Relaxed crystal structures

Sm2Fe17N3 (R-3m), relaxed in r2SCAN:
{"group": "R-3m", "cell": {"a": 8.748, "c": 12.59}, "sites": [["Sm", "6c", 0, 0, 0.3419], ["Fe", "6c", 0, 0, 0.0953], ["Fe", "9d", 0.5, 0, 0.5], ["Fe", "18f", 0.2829, 0, 0], ["Fe", "18h", 0.1618, 0.8382, 0.1799], ["N", "9e", 0.5, 0, 0]]}
